Relaxed structures from a DFT study of Co on Al's site in AlAs (F-43m)

They can include metastable forms and reference structures, such as a clean host or a free molecule. Learned potentials proposed many of the starting structures, and made any amorphous part.

A periodic cell (Al127As128Co, charge -1, net moment 3 μB), relaxed in DD-r2SCAN (12.1% exact exchange):
256
Lattice="-11.335 11.335 11.335 11.335 -11.335 11.335 11.335 11.335 -11.335" pbc="T T T"
Al 11.36 8.518 -8.518
Al 8.518 11.361 -8.518
As 7.086 7.087 -7.086
As 12.749 7.081 -7.081
As 9.918 9.919 -7.094
As 7.08 12.75 -7.081
Al 5.67 5.671 -5.67
Al 11.337 5.668 -5.667
Al 8.508 8.509 -5.677
Al 5.667 11.338 -5.667
As 7.085 4.252 -4.251
As 4.251 7.085 -4.251
As 9.917 7.086 -4.252
As 7.085 9.918 -4.252
As 12.751 4.248 -4.248
As 4.248 12.752 -4.248
Al 5.662 2.836 -2.835
Al 11.335 2.832 -2.832
Al 17.011 2.827 -2.826
Al 2.835 5.663 -2.835
Al 8.501 5.67 -2.836
Al 14.17 5.666 -2.833
Al 5.669 8.502 -2.836
Al 11.336 8.502 -2.838
Al 2.832 11.335 -2.832
Al 8.502 11.336 -2.837
Al 5.665 14.171 -2.833
Al 2.826 17.012 -2.826
As 1.403 1.403 -1.403
As 7.08 1.417 -1.416
As 12.753 1.416 -1.416
As 18.429 1.416 -1.415
As 15.587 4.25 -1.417
As 4.253 4.254 -1.414
As 9.917 4.251 -1.416
As 1.416 7.08 -1.416
As 7.086 7.087 -1.416
As 12.751 7.085 -1.417
As 4.25 9.917 -1.416
As 9.918 9.919 -1.418
As 1.415 12.753 -1.416
As 7.084 12.752 -1.417
As 4.249 15.588 -1.417
As 1.415 18.43 -1.415
Co -0.001 0 0
Al 5.653 0 0
Al 11.334 0 0
Al 17.016 0 0
Al 2.816 2.817 -0.025
Al 8.496 2.833 -0.001
Al 14.172 2.833 0.002
Al -0.001 5.654 0
Al 5.667 5.668 -0.002
Al 11.334 5.668 0
Al 2.832 8.497 -0.001
Al 8.502 8.503 0
Al -0.001 11.335 0
Al 5.667 11.335 0
Al 2.832 14.173 0.002
Al -0.001 17.016 0
As 1.402 -1.403 1.404
As 7.08 -1.416 1.417
As 12.753 -1.416 1.416
As 18.429 -1.416 1.416
As -1.404 1.403 1.404
As 4.24 1.416 1.416
As 9.916 1.416 1.416
As 15.589 1.417 1.417
As 1.415 4.241 1.416
As 7.082 4.249 1.418
As 12.752 4.251 1.417
As -1.417 7.08 1.417
As 4.249 7.082 1.418
As 9.918 7.085 1.418
As 1.415 9.917 1.416
As 7.084 9.918 1.418
As -1.417 12.753 1.416
As 4.25 12.753 1.417
As 1.416 15.59 1.417
As -1.416 18.43 1.416
Al 5.662 -2.835 2.836
Al 11.335 -2.832 2.833
Al 17.011 -2.826 2.827
Al 2.816 -0.026 2.817
Al 8.496 -0.001 2.833
Al 14.172 0.002 2.833
Al -0.026 2.817 2.817
Al 5.657 2.827 2.827
Al 11.334 2.832 2.833
Al 17.006 2.836 2.836
Al -2.836 5.663 2.836
Al 2.826 5.658 2.827
Al 8.498 5.666 2.833
Al 14.167 5.669 2.836
Al -0.002 8.497 2.833
Al 5.665 8.499 2.833
Al 11.333 8.502 2.838
Al -2.833 11.336 2.833
Al 2.832 11.335 2.833
Al 8.502 11.334 2.838
Al 0.001 14.173 2.833
Al 5.669 14.168 2.836
Al -2.827 17.012 2.827
Al 2.835 17.007 2.836
As 12.751 -4.248 4.249
As 15.587 -1.417 4.25
As 1.415 1.416 4.241
As 7.082 1.417 4.25
As 4.248 4.248 4.249
As 9.918 4.248 4.249
As 1.417 7.082 4.25
As 4.248 9.918 4.249
As -4.249 12.752 4.249
As -1.418 15.588 4.25
As 7.085 -4.252 4.252
As 4.253 -1.415 4.254
As 9.917 -1.417 4.251
As 12.752 1.417 4.251
As -1.416 4.254 4.254
As 15.584 4.252 4.252
As -4.252 7.085 4.252
As 7.083 7.083 4.25
As 12.751 7.086 4.253
As -1.417 9.917 4.251
As 9.918 9.919 4.255
As 1.416 12.753 4.251
As 7.085 12.752 4.253
As 4.251 15.585 4.252
Al 5.67 -5.671 5.671
Al 11.337 -5.667 5.668
Al 2.835 -2.835 5.663
Al 8.501 -2.836 5.67
Al 14.17 -2.833 5.666
Al -0.001 0 5.654
Al 5.667 -0.003 5.668
Al 11.334 0 5.668
Al -2.836 2.836 5.663
Al 2.826 2.827 5.658
Al 8.498 2.833 5.666
Al 14.167 2.836 5.67
Al -5.671 5.671 5.671
Al -0.004 5.668 5.668
Al 5.664 5.664 5.665
Al 11.331 5.668 5.668
Al -2.837 8.502 5.67
Al 2.832 8.499 5.666
Al 8.499 8.5 5.672
Al -5.668 11.338 5.668
Al -0.001 11.335 5.668
Al 5.667 11.332 5.668
Al -2.834 14.171 5.666
Al 2.835 14.168 5.67
As 7.086 -7.086 7.087
As 12.749 -7.081 7.081
As 4.251 -4.252 7.086
As 9.917 -4.253 7.086
As 1.416 -1.416 7.081
As 7.086 -1.417 7.087
As 12.751 -1.418 7.085
As -1.417 1.417 7.081
As 4.249 1.417 7.083
As 9.918 1.418 7.085
As 1.417 4.25 7.083
As 7.083 4.25 7.084
As -4.252 4.252 7.086
As 12.752 4.253 7.086
As -7.087 7.087 7.087
As -1.417 7.087 7.087
As 4.249 7.083 7.084
As 9.919 7.081 7.081
As -4.253 9.918 7.086
As 1.417 9.918 7.085
As 7.08 9.92 7.081
As -7.082 12.75 7.081
As -1.418 12.752 7.085
As 4.252 12.752 7.086
Al 11.36 -8.518 8.519
Al 8.508 -5.677 8.509
Al 5.669 -2.836 8.502
Al 11.336 -2.838 8.503
Al 2.832 -0.001 8.497
Al 8.502 0 8.503
Al -0.002 2.833 8.497
Al 5.665 2.833 8.499
Al 11.333 2.838 8.503
Al -2.837 5.669 8.502
Al 2.832 5.666 8.499
Al 8.499 5.672 8.5
Al -5.678 8.509 8.509
Al -0.001 8.503 8.503
Al 5.671 8.5 8.5
Al 11.309 8.518 8.519
Al -2.838 11.336 8.503
Al 2.837 11.334 8.503
Al 8.518 11.309 8.519
Al -8.519 11.361 8.519
As 9.919 -7.094 9.92
As 7.085 -4.253 9.918
As 4.25 -1.417 9.918
As 9.918 -1.418 9.919
As 1.415 1.416 9.917
As 7.084 1.418 9.919
As 4.248 4.248 9.919
As -1.417 4.251 9.918
As 9.918 4.255 9.919
As -4.253 7.086 9.918
As 1.417 7.085 9.919
As 7.08 7.081 9.92
As -7.095 9.919 9.92
As -1.419 9.919 9.919
As 4.254 9.919 9.919
As 9.931 9.932 9.932
Al 5.667 -5.667 11.338
Al 2.832 -2.832 11.336
Al 8.502 -2.838 11.337
Al -0.001 0 11.335
Al 5.667 0 11.335
Al -2.833 2.832 11.336
Al 2.832 2.832 11.335
Al 8.502 2.838 11.334
Al -5.668 5.668 11.338
Al -0.001 5.668 11.335
Al 5.667 5.668 11.333
Al -2.839 8.502 11.337
Al 2.837 8.502 11.334
Al 8.518 8.518 11.31
Al 8.518 -8.518 11.361
Al -8.519 8.518 11.361
As 7.08 -7.081 12.75
As 4.248 -4.248 12.752
As 1.415 -1.416 12.754
As 7.084 -1.418 12.752
As -1.417 1.416 12.754
As 4.25 1.417 12.753
As -4.249 4.248 12.752
As 1.416 4.251 12.753
As 7.085 4.253 12.753
As -7.082 7.081 12.75
As -1.418 7.085 12.752
As 4.252 7.086 12.753
Al 5.665 -2.833 14.171
Al 2.832 0.002 14.173
Al 0.001 2.833 14.173
Al 5.669 2.836 14.168
Al -2.834 5.666 14.171
Al 2.835 5.669 14.168
As 4.249 -1.417 15.588
As 1.416 1.417 15.59
As -1.418 4.25 15.588
As 4.251 4.252 15.585
Al 2.826 -2.826 17.012
Al -0.001 0 17.017
Al -2.827 2.827 17.012
Al 2.835 2.836 17.007
As 1.415 -1.416 18.43
As -1.416 1.416 18.43

A periodic cell (Al127As128Co, net moment 2 μB), relaxed in r2SCAN:
256
Lattice="-11.3574 11.3574 11.3574 11.3574 -11.3574 11.3574 11.3574 11.3574 -11.3574" pbc="T T T"
As 9.941 9.942 -7.129
Al 5.678 5.678 -5.678
Al 8.523 8.524 -5.698
As 7.1 4.26 -4.259
As 12.774 4.267 -4.268
As 4.26 7.1 -4.259
As 9.938 7.104 -4.27
As 7.104 9.938 -4.27
As 4.266 12.775 -4.267
Al 5.682 2.842 -2.836
Al 11.357 2.845 -2.843
Al 17.028 2.844 -2.837
Al 2.841 5.682 -2.835
Al 8.521 5.684 -2.845
Al 14.192 5.685 -2.845
Al 5.684 8.521 -2.844
Al 11.357 8.522 -2.848
Al 2.845 11.357 -2.843
Al 8.522 11.357 -2.848
Al 5.685 14.192 -2.845
Al 2.843 17.029 -2.837
As 7.104 1.422 -1.419
As 12.774 1.423 -1.42
As 18.442 1.428 -1.413
As 4.274 4.274 -1.42
As 9.939 4.265 -1.422
As 15.608 4.266 -1.421
As 1.421 7.104 -1.418
As 7.106 7.106 -1.422
As 12.774 7.104 -1.423
As 4.265 9.94 -1.422
As 9.94 9.94 -1.424
As 1.423 12.775 -1.42
As 7.104 12.774 -1.423
As 4.266 15.609 -1.421
As 1.428 18.443 -1.413
As 1.403 1.401 -1.331
Co -0.001 0 0
Al 5.686 0 0
Al 11.357 0 0
Al 17.028 0 0
Al 8.522 2.844 0
Al 14.192 2.844 0.001
Al 2.855 2.855 -0.003
Al -0.001 5.686 0.001
Al 5.689 5.689 0.002
Al 11.357 5.685 0
Al 2.844 8.522 0
Al 8.523 8.523 0.001
Al 0 11.357 0
Al 5.685 11.357 0
Al 2.844 14.193 0.001
Al 0 17.029 0
As 4.272 1.428 1.414
As 9.94 1.423 1.421
As 15.609 1.422 1.42
As 1.428 4.271 1.414
As 7.106 4.266 1.422
As 12.774 4.265 1.423
As 4.266 7.106 1.422
As 9.94 7.104 1.424
As 1.423 9.94 1.421
As 7.104 9.94 1.424
As 4.265 12.775 1.423
As 1.422 15.61 1.419
Al 11.357 -2.845 2.844
Al 2.824 -0.002 2.789
Al 8.521 0 2.839
Al 14.193 0 2.839
Al 19.89 0.002 2.789
Al -0.003 2.823 2.789
Al 5.686 2.844 2.838
Al 11.357 2.845 2.844
Al 17.032 2.842 2.837
Al 2.843 5.685 2.838
Al 8.522 5.685 2.845
Al 14.193 5.684 2.845
Al -0.001 8.521 2.838
Al 5.685 8.522 2.845
Al 11.357 8.522 2.848
Al -2.846 11.357 2.844
Al 2.845 11.358 2.844
Al 8.522 11.357 2.848
Al 0 14.194 2.838
Al 5.684 14.193 2.845
Al 2.841 17.033 2.836
Al 0.002 19.892 2.789
As 4.247 -1.417 4.235
As 1.415 1.416 4.228
As 18.466 1.416 4.235
As -1.417 4.247 4.234
As 1.416 18.468 4.234
As 7.1 -4.261 4.26
As 12.774 -4.267 4.269
As 9.939 -1.421 4.26
As 15.612 -1.421 4.257
As 7.101 1.421 4.257
As 12.775 1.42 4.26
As 4.261 4.261 4.255
As 9.939 4.267 4.269
As 15.614 4.261 4.26
As -4.261 7.1 4.26
As 1.42 7.101 4.257
As 7.103 7.103 4.269
As 12.776 7.104 4.271
As -1.421 9.939 4.259
As 4.266 9.94 4.268
As 9.94 9.941 4.273
As -4.267 12.775 4.268
As 1.42 12.776 4.259
As 7.104 12.776 4.271
As -1.421 15.613 4.257
As 4.26 15.614 4.26
Al 5.678 -5.678 5.679
Al 11.355 -5.688 5.695
Al 2.834 -2.835 5.663
Al 8.517 -2.839 5.678
Al 14.195 -2.84 5.68
Al 0 0 5.655
Al 5.67 0.001 5.664
Al 11.357 0 5.679
Al 17.044 -0.002 5.664
Al -2.836 2.835 5.663
Al 2.833 2.833 5.659
Al 8.519 2.84 5.68
Al 14.196 2.838 5.678
Al -5.679 5.678 5.679
Al 0.001 5.67 5.664
Al 5.679 5.679 5.679
Al 11.358 5.687 5.694
Al -2.839 8.517 5.678
Al 2.839 8.519 5.68
Al 8.522 8.522 5.696
Al -5.688 11.356 5.694
Al 0 11.357 5.679
Al 5.687 11.359 5.694
Al -2.84 14.196 5.68
Al 2.838 14.197 5.678
Al -0.002 17.045 5.664
As 7.096 -7.097 7.103
As 12.773 -7.111 7.124
As 4.253 -4.254 7.09
As 9.936 -4.256 7.102
As 1.416 -1.417 7.085
As 7.09 -1.418 7.09
As 12.777 -1.418 7.099
As -1.417 1.416 7.085
As 4.253 1.419 7.087
As 9.937 1.418 7.099
As -4.254 4.254 7.09
As 1.418 4.253 7.087
As 7.096 4.257 7.098
As 12.778 4.256 7.101
As -7.097 7.096 7.103
As -1.418 7.091 7.09
As 4.256 7.097 7.098
As 9.94 7.11 7.124
As -4.256 9.936 7.101
As 1.418 9.937 7.099
As 7.109 9.941 7.124
As -7.11 12.774 7.123
As -1.419 12.778 7.099
As 4.255 12.778 7.101
Al 8.513 -5.672 8.521
Al 5.672 -2.835 8.513
Al 11.357 -2.836 8.52
Al 2.834 0 8.51
Al 8.512 0 8.515
Al -0.001 2.835 8.51
Al 5.673 2.836 8.513
Al 11.357 2.836 8.52
Al -2.835 5.672 8.513
Al 2.835 5.673 8.513
Al 8.515 5.675 8.522
Al -5.671 8.513 8.52
Al 0 8.512 8.514
Al 5.675 8.515 8.522
Al -2.836 11.357 8.52
Al 2.835 11.357 8.52
Al 11.359 -8.534 8.57
Al 11.355 8.534 8.569
Al -8.533 11.359 8.569
Al 8.533 11.355 8.569
As 9.928 -7.086 9.945
As 7.09 -4.252 9.936
As 4.253 -1.417 9.934
As 9.933 -1.418 9.937
As 1.417 1.417 9.934
As 7.092 1.418 9.936
As -1.417 4.253 9.934
As 4.251 4.251 9.935
As 9.935 4.253 9.939
As -4.252 7.091 9.936
As 1.417 7.092 9.936
As 7.083 7.083 9.937
As -7.086 9.929 9.944
As -1.418 9.934 9.937
As 4.252 9.935 9.939
As 9.954 9.955 10.026
Al 8.501 -8.502 11.362
Al 5.667 -5.668 11.356
Al 2.833 -2.834 11.357
Al 8.512 -2.836 11.358
Al -0.001 0 11.358
Al 5.672 0 11.358
Al -2.834 2.834 11.357
Al 2.833 2.834 11.358
Al 8.512 2.835 11.357
Al -5.668 5.667 11.356
Al 0 5.672 11.358
Al 5.667 5.668 11.36
Al -8.502 8.502 11.362
Al -2.835 8.513 11.358
Al 2.835 8.513 11.357
Al 8.501 8.502 11.354
As 9.954 -9.955 12.689
As -9.955 9.955 12.689
As 7.082 -7.083 12.779
As 4.25 -4.251 12.781
As 9.935 -4.253 12.777
As 1.416 -1.417 12.782
As 7.092 -1.418 12.78
As -1.418 1.417 12.782
As 4.253 1.417 12.781
As 9.933 1.417 12.778
As -4.251 4.251 12.781
As 1.416 4.253 12.781
As 7.091 4.252 12.779
As -7.083 7.083 12.779
As -1.418 7.092 12.78
As 4.251 7.091 12.779
As 9.929 7.086 12.771
As -4.253 9.935 12.777
As 1.417 9.934 12.779
As 7.085 9.929 12.771
Al 8.515 -5.675 14.194
Al 5.673 -2.836 14.203
Al 2.834 0 14.206
Al 0 2.835 14.206
Al 5.672 2.835 14.203
Al -2.836 5.673 14.203
Al 2.834 5.672 14.203
Al 8.513 5.672 14.195
Al -5.675 8.515 14.194
Al 5.671 8.513 14.195
As 4.253 -1.419 15.628
As 1.416 1.417 15.63
As -1.419 4.253 15.628
As 4.253 4.254 15.626
As 7.096 7.096 15.612
Al 2.833 -2.834 17.056
Al 0 0 17.06
Al -2.834 2.833 17.056
Al 2.834 2.835 17.053
As 1.416 -1.416 18.487
As -1.416 1.415 18.487

A periodic cell (Al127As128Co, charge -1, net moment 3 μB), relaxed in r2SCAN:
256
Lattice="-11.3574 11.3574 11.3574 11.3574 -11.3574 11.3574 11.3574 11.3574 -11.3574" pbc="T T T"
Al 11.382 8.54 -8.539
Al 8.539 11.382 -8.539
As 7.1 7.101 -7.1
As 12.774 7.098 -7.098
As 9.938 9.939 -7.108
As 7.098 12.775 -7.098
Al 5.681 5.682 -5.681
Al 11.36 5.681 -5.68
Al 8.525 8.526 -5.688
Al 5.68 11.361 -5.68
As 7.098 4.26 -4.259
As 12.776 4.258 -4.257
As 4.259 7.099 -4.259
As 9.937 7.1 -4.261
As 7.099 9.937 -4.261
As 4.257 12.777 -4.257
Al 5.673 2.841 -2.84
Al 11.357 2.839 -2.838
Al 17.045 2.832 -2.832
Al 2.84 5.674 -2.84
Al 8.518 5.681 -2.841
Al 14.199 5.677 -2.838
Al 5.68 8.519 -2.841
Al 11.358 8.519 -2.843
Al 2.838 11.358 -2.838
Al 8.518 11.359 -2.843
Al 5.676 14.199 -2.838
Al 2.831 17.046 -2.832
As 1.391 1.391 -1.391
As 7.093 1.419 -1.419
As 12.778 1.419 -1.419
As 18.466 1.418 -1.418
As 4.259 4.259 -1.417
As 9.936 4.259 -1.419
As 15.618 4.258 -1.42
As 1.419 7.094 -1.419
As 7.099 7.1 -1.419
As 12.776 7.099 -1.42
As 4.258 9.937 -1.419
As 9.938 9.938 -1.421
As 1.418 12.779 -1.419
As 7.098 12.777 -1.42
As 4.257 15.619 -1.42
As 1.418 18.466 -1.418
Co -0.001 0 0
Al 5.664 0 0
Al 11.357 0 0
Al 17.049 0 0
Al 2.817 2.818 -0.025
Al 8.513 2.838 -0.001
Al 14.2 2.838 0.002
Al -0.001 5.665 0
Al 5.676 5.677 -0.003
Al 11.357 5.679 0
Al 2.838 8.514 -0.001
Al 8.518 8.519 0
Al -0.001 11.357 0
Al 5.678 11.357 0
Al 2.838 14.201 0.002
Al -0.001 17.05 0
As 1.391 -1.391 1.392
As 7.093 -1.419 1.42
As 12.778 -1.419 1.419
As 18.466 -1.418 1.419
As -1.392 1.391 1.392
As 4.248 1.419 1.419
As 9.936 1.419 1.419
As 15.62 1.419 1.42
As 1.418 4.249 1.419
As 7.095 4.258 1.42
As 12.777 4.259 1.42
As -1.42 7.094 1.42
As 4.257 7.096 1.42
As 9.937 7.099 1.421
As 1.418 9.936 1.419
As 7.098 9.938 1.421
As -1.42 12.779 1.419
As 4.258 12.778 1.42
As 1.419 15.621 1.42
As -1.419 18.466 1.419
Al 5.673 -2.841 2.841
Al 11.357 -2.838 2.839
Al 17.045 -2.832 2.832
Al 2.817 -0.025 2.818
Al 8.513 -0.001 2.839
Al 14.2 0.002 2.839
Al -0.026 2.818 2.818
Al 5.668 2.832 2.832
Al 11.356 2.839 2.839
Al 17.041 2.841 2.841
Al -2.841 5.674 2.841
Al 2.831 5.669 2.832
Al 8.515 5.677 2.839
Al 14.195 5.681 2.842
Al -0.002 8.514 2.839
Al 5.676 8.516 2.839
Al 11.355 8.519 2.844
Al -2.839 11.358 2.839
Al 2.838 11.357 2.839
Al 8.518 11.356 2.844
Al 0.001 14.201 2.839
Al 5.68 14.196 2.842
Al -2.833 17.046 2.832
Al 2.84 17.041 2.841
As 1.418 1.419 4.249
As 7.098 -4.26 4.26
As 12.776 -4.258 4.258
As 4.259 -1.417 4.26
As 9.936 -1.42 4.259
As 15.618 -1.42 4.258
As 7.095 1.42 4.258
As 12.777 1.42 4.259
As -1.418 4.259 4.26
As 4.256 4.257 4.257
As 9.937 4.258 4.258
As 15.615 4.26 4.26
As -4.26 7.099 4.26
As 1.419 7.096 4.258
As 7.097 7.098 4.259
As 12.777 7.1 4.262
As -1.42 9.937 4.259
As 4.257 9.938 4.258
As 9.938 9.938 4.264
As -4.258 12.777 4.258
As 1.419 12.778 4.259
As 7.099 12.777 4.262
As -1.421 15.619 4.258
As 4.259 15.616 4.26
Al 5.681 -5.682 5.682
Al 11.36 -5.68 5.681
Al 2.84 -2.841 5.674
Al 8.518 -2.842 5.681
Al 14.199 -2.839 5.677
Al -0.001 0 5.665
Al 5.676 -0.003 5.677
Al 11.357 0 5.679
Al -2.841 2.841 5.674
Al 2.831 2.832 5.669
Al 8.515 2.839 5.677
Al 14.195 2.842 5.681
Al -5.682 5.682 5.682
Al -0.004 5.677 5.677
Al 5.675 5.676 5.676
Al 11.354 5.681 5.681
Al -2.842 8.519 5.681
Al 2.838 8.516 5.677
Al 8.516 8.517 5.684
Al -5.681 11.361 5.681
Al -0.001 11.357 5.679
Al 5.68 11.354 5.681
Al -2.839 14.199 5.677
Al 2.841 14.196 5.681
As 7.1 -7.1 7.101
As 12.774 -7.098 7.099
As 4.259 -4.26 7.099
As 9.937 -4.261 7.1
As 1.419 -1.419 7.095
As 7.099 -1.42 7.1
As 12.776 -1.42 7.099
As -1.42 1.419 7.095
As 4.257 1.42 7.096
As 9.937 1.42 7.099
As -4.26 4.26 7.099
As 1.419 4.258 7.096
As 7.097 4.259 7.098
As 12.777 4.261 7.1
As -7.101 7.101 7.101
As -1.42 7.1 7.1
As 4.258 7.098 7.098
As 9.94 7.098 7.099
As -4.262 9.937 7.1
As 1.42 9.938 7.099
As 7.098 9.94 7.099
As -7.099 12.775 7.099
As -1.421 12.777 7.099
As 4.261 12.777 7.1
Al 11.382 -8.539 8.54
Al 8.525 -5.688 8.526
Al 5.68 -2.842 8.519
Al 11.358 -2.843 8.519
Al 2.838 -0.001 8.514
Al 8.518 -0.001 8.519
Al -0.002 2.838 8.514
Al 5.676 2.839 8.516
Al 11.355 2.843 8.519
Al -2.842 5.681 8.519
Al 2.838 5.677 8.516
Al 8.516 5.684 8.517
Al -5.689 8.526 8.526
Al -0.001 8.519 8.519
Al 5.683 8.517 8.517
Al 11.332 8.54 8.54
Al 8.539 11.332 8.54
Al -8.54 11.382 8.54
Al -2.844 11.359 8.519
Al 2.843 11.356 8.519
As 9.938 -7.109 9.939
As 7.099 -4.261 9.938
As 4.258 -1.42 9.937
As 9.938 -1.421 9.939
As 1.418 1.419 9.937
As 7.098 1.42 9.938
As -1.42 4.259 9.937
As 4.257 4.258 9.938
As 9.938 4.263 9.939
As -4.262 7.1 9.938
As 1.42 7.099 9.938
As 7.098 7.098 9.941
As -7.109 9.939 9.939
As -1.422 9.938 9.939
As 4.263 9.938 9.939
As 9.965 9.966 9.966
Al 8.539 8.54 11.333
Al 8.539 -8.539 11.383
Al 5.68 -5.68 11.361
Al 2.838 -2.838 11.358
Al 8.518 -2.843 11.359
Al -0.001 0 11.358
Al 5.678 0 11.358
Al -2.839 2.839 11.358
Al 2.838 2.839 11.357
Al 8.518 2.843 11.356
Al -5.681 5.681 11.361
Al -0.001 5.679 11.358
Al 5.68 5.681 11.355
Al -8.54 8.54 11.383
Al -2.844 8.519 11.359
Al 2.843 8.519 11.356
As 7.098 -7.098 12.775
As 4.257 -4.258 12.777
As 1.418 -1.419 12.779
As 7.098 -1.42 12.777
As -1.42 1.419 12.779
As 4.258 1.42 12.778
As -4.258 4.258 12.777
As 1.419 4.259 12.778
As 7.099 4.261 12.778
As -7.099 7.098 12.775
As -1.421 7.099 12.777
As 4.261 7.1 12.778
Al 5.676 -2.839 14.2
Al 2.838 0.002 14.201
Al 0.001 2.838 14.201
Al 5.68 2.842 14.196
Al -2.839 5.677 14.2
Al 2.841 5.681 14.196
As 4.257 -1.42 15.619
As 1.419 1.419 15.621
As -1.421 4.258 15.619
As 4.259 4.26 15.616
Al 2.831 -2.832 17.046
Al -2.833 2.832 17.046
Al 2.84 2.841 17.042
Al -0.001 0 17.05
As 1.418 -1.418 18.467
As -1.419 1.419 18.467
